Relaxed structures from a DFT study of these cases:
- an O vacancy with added N near the interface of amorphous Al2O3 on amorphous In3GaZn2O8
- an O vacancy near the interface of amorphous Al2O3 on amorphous In3GaZn2O8

They can include metastable forms and reference structures, such as a clean host or a free molecule. Learned potentials proposed many of the starting structures, and made any amorphous part.

A periodic cell (Al52Ga10In30O158Zn20), relaxed in r2SCAN:
270
Lattice="11 0 0 0 11 0 0 0 26.1985" pbc="T T T"
O 7.521 9.48 0.238
O 0.296 10.068 0.197
In 8.185 3.514 0.442
O 5.514 7.172 0.612
In 2.533 3.772 0.659
Zn 6.938 0.247 0.833
Zn 3.553 0.367 0.776
O 9.209 5.184 0.983
Ga 5.709 5.285 1.054
In 3.439 7.473 1.096
O 1.29 7.737 1.14
In 9.372 9.108 1.102
O 5.948 3.174 1.165
O 3.836 5.237 1.417
In 0.079 6.02 1.43
Zn 0.026 2.426 1.643
O 9.157 2.248 1.73
O 3.25 9.693 1.722
O 3.273 2.06 1.896
Zn 1.315 9.728 1.952
O 1.009 4.004 2.26
O 5.854 0.128 2.434
O 9.448 7.484 2.411
O 0.849 0.798 2.574
O 8.852 10.54 2.576
O 6.521 5.647 2.747
Zn 8.456 5.73 2.707
In 5.303 2.127 2.841
O 3.954 7.295 3.141
Zn 4.161 5.243 3.423
Ga 2.336 1.546 3.457
In 4.323 9.5 3.531
Ga 10.309 0.1 3.56
Zn 8.88 2.761 3.561
O 0.596 6.535 3.609
O 0.236 9.447 3.615
O 7.159 2.007 3.944
O 9.457 4.547 4.015
Ga 10.213 7.745 4.124
O 3.642 0.46 4.239
O 4.72 3.576 4.234
O 6.184 8.961 4.2
In 7.285 10.739 4.167
In 0.666 4.472 4.332
Zn 2.345 7.165 4.295
O 10.05 1.543 4.629
In 6.454 6.932 4.581
O 2.671 5.335 4.818
O 1.796 2.615 4.851
O 8.57 7.174 5.03
O 3.026 8.772 5.18
Zn 1.232 9.491 5.327
O 8.905 10.209 5.557
In 6.376 2.915 5.664
O 6.874 5.03 5.685
O 10.904 8.122 5.886
Zn 4.355 0.542 6.047
O 6.423 0.554 6.025
In 3.225 3.9 6.121
In 8.986 5.066 6.068
O 0.129 4.859 6.342
O 5.234 7.015 6.307
In 9.147 1.078 6.511
Zn 1.253 1.583 6.455
O 4.571 2.403 6.64
O 8.217 3.027 6.795
O 1.424 10.672 6.783
In 8.932 8.485 6.871
Zn 0.448 6.613 7.072
In 3.96 8.363 7.117
Zn 5.914 5.541 7.325
O 10.734 1.737 7.571
O 9.411 6.504 7.649
O 2.147 2.903 7.668
O 4.352 10.399 7.654
O 1.889 7.836 7.819
O 7.229 8.877 8.045
O 4.238 4.759 8.096
Ga 1.007 9.548 8.149
In 6.464 10.888 8.071
O 8.372 0.701 8.488
In 3.99 2.642 8.715
O 10.255 9.218 8.697
In 7.831 2.874 8.915
O 6.922 4.9 8.933
O 5.946 1.845 8.983
In 0.382 3.04 8.966
Zn 8.723 5.712 9.255
O 4.425 8.159 9.323
O 9.589 3.991 9.744
Zn 2.465 7.624 9.737
O 1.843 9.786 9.801
In 3.962 10.254 9.883
In 4.982 5.246 10.032
In 6.69 8.329 9.991
O 3.212 1.221 10.085
O 1.872 3.651 10.316
Ga 10.255 8.205 10.274
O 6.065 10.365 10.299
In 9.169 0.204 10.37
O 0.655 7.038 10.417
O 8.634 7.3 10.444
O 10.771 1.541 10.517
Zn 1.377 0.492 10.65
O 4.628 3.363 10.843
Zn 5.999 1.822 10.992
O 7.971 1.936 10.985
O 3.299 6.305 11.033
O 6.156 6.535 11.176
In 1.421 5.361 11.351
Ga 3.009 2.66 11.546
O 10.105 9.55 11.612
In 9.505 3.092 11.873
O 3.712 9.541 12.045
Zn 7.994 6.417 12.118
In 4.609 7.59 12.164
O 1.989 1.291 12.351
O 0.042 4.359 12.586
O 6.339 8.705 12.619
O 5.184 1.335 12.704
O 8.16 4.588 12.705
Zn 5.534 10.454 12.723
O 2.711 4.045 12.924
O 9.921 1.4 13.325
Ga 10.015 8.83 13.328
Ga 0.722 1.143 13.633
O 8.72 7.524 13.555
In 2.414 9.208 13.597
O 0.654 7.991 13.782
Al 1.181 3.988 13.851
Zn 3.914 5.174 13.958
O 3.603 7.244 13.959
O 5.534 4.062 14.086
Ga 5.711 2.161 14.222
Al 7.31 4.233 14.163
In 7.2 8.606 14.546
O 1.211 10.642 14.533
O 7.544 2.514 14.571
O 6.337 10.515 14.636
O 0.984 2.558 14.773
O 9.41 9.837 14.827
O 1.455 5.344 14.877
In 9.003 1.064 15.2
Al 0.789 6.937 15.198
O 7.461 5.456 15.487
O 3.174 9.335 15.593
O 10.04 4.382 15.781
O 5.106 1.598 15.914
O 4.087 5.732 15.942
Al 3.757 7.623 15.887
O 5.712 7.593 15.884
O 10.229 7.158 16.032
Al 1.845 10.373 16.235
Al 6.03 0.076 16.251
Al 9.028 5.884 16.279
Al 9.762 8.907 16.34
O 2.799 3.471 16.433
Al 5.81 5.769 16.408
O 2.032 7.09 16.412
Al 2.422 5.224 16.491
Al 1.124 2.498 16.568
O 8.09 8.41 16.665
O 7.714 0.37 16.776
O 10.273 1.889 16.787
O 0.153 4.265 16.811
O 2.001 0.999 16.857
O 0.298 9.623 16.931
Al 4.367 2.853 16.988
O 5.633 4.119 17.261
O 5.453 9.803 17.332
Al 9.564 3.397 17.485
Al 6.516 8.242 17.475
O 8.782 5.073 17.833
O 7.881 2.792 17.908
O 3.956 7.696 17.892
O 6.573 6.361 17.98
Al 7.111 4.365 18.234
O 2.582 10.142 18.181
O 2.296 5.261 18.296
Al 7.807 1.114 18.37
Al 4.103 9.355 18.374
O 4.109 1.962 18.47
O 1.303 2.595 18.62
Al 2.455 1.046 18.689
Al 0.805 9.565 18.666
Al 2.632 6.917 18.815
O 6.359 0.532 19.187
O 10.107 3.412 19.236
Al 1.066 4.337 19.24
O 1.264 7.944 19.16
O 6.742 8.535 19.24
O 10.109 9.07 19.271
O 9.25 0.8 19.358
O 0.787 0.205 19.48
Al 10.801 1.783 19.488
O 10.965 5.7 19.482
Al 7.123 6.808 19.713
Al 9.318 5.013 19.904
Al 10.594 7.406 19.912
Al 4.975 1.516 19.998
O 7.367 4.703 19.957
O 8.839 6.801 20.015
O 4.456 9.346 20.156
Al 6.293 9.964 20.334
Al 9.389 10.289 20.281
O 3.234 0.856 20.417
O 3.347 6.718 20.452
O 1.832 4.235 20.894
O 5.839 6.391 20.88
O 5.808 2.808 20.983
O 7.89 10.188 21.097
O 0.424 1.891 21.201
Al 4.722 7.745 21.265
Al 0.92 0.181 21.446
O 5.463 0.35 21.404
Al 6.041 4.627 21.352
O 2 9.781 21.516
Al 3.71 10.46 21.501
O 9.732 4.65 21.614
Al 2.88 5.495 21.622
O 0.036 7.435 21.629
O 10.365 10.41 21.713
O 6.077 8.772 21.958
Al 1.305 3.056 22.116
O 4.287 4.579 22.211
Al 6.426 1.655 22.33
Al 1.601 8.137 22.381
Al 10.992 5.752 22.515
O 3.531 8.21 22.559
O 8.091 2.279 22.685
Al 7.453 9.556 22.69
O 7.092 4.847 22.848
O 1.78 6.273 22.751
O 2.708 2.416 23.021
Al 8.726 4.085 22.964
O 0.534 4.025 23.314
O 3.886 10.875 23.308
O 0.964 0.433 23.385
Al 10.376 10.005 23.419
Al 4.08 3.413 23.537
O 8.905 8.904 23.471
O 6.919 0.071 23.556
O 5.513 2.385 23.7
O 9.733 5.883 23.779
O 0.67 8.81 23.847
Al 2.582 0.859 23.887
O 4.908 6.4 24.09
Al 4.066 7.881 24.202
Al 8.511 1.552 24.279
Al 6.469 5.757 24.255
Al 9.167 7.381 24.431
Al 5.325 10.784 24.366
O 9.777 0.334 24.546
O 9.259 3.353 24.59
O 7.466 7.124 24.831
O 5.314 9.073 24.798
Al 10.989 3.854 24.972
O 3.949 3.392 25.312
O 2.739 8.043 25.325
Al 0.455 0.61 25.38
O 2.268 0.627 25.557
Al 5.619 2.569 25.614
O 6.533 4.607 25.594
Al 0.945 8.409 25.62
O 7.403 1.774 25.66
O 5.114 0.755 25.83
O 10.191 7.778 25.796
Al 6.484 8.223 25.836
O 0.361 2.33 25.86
O 0.969 4.955 25.944
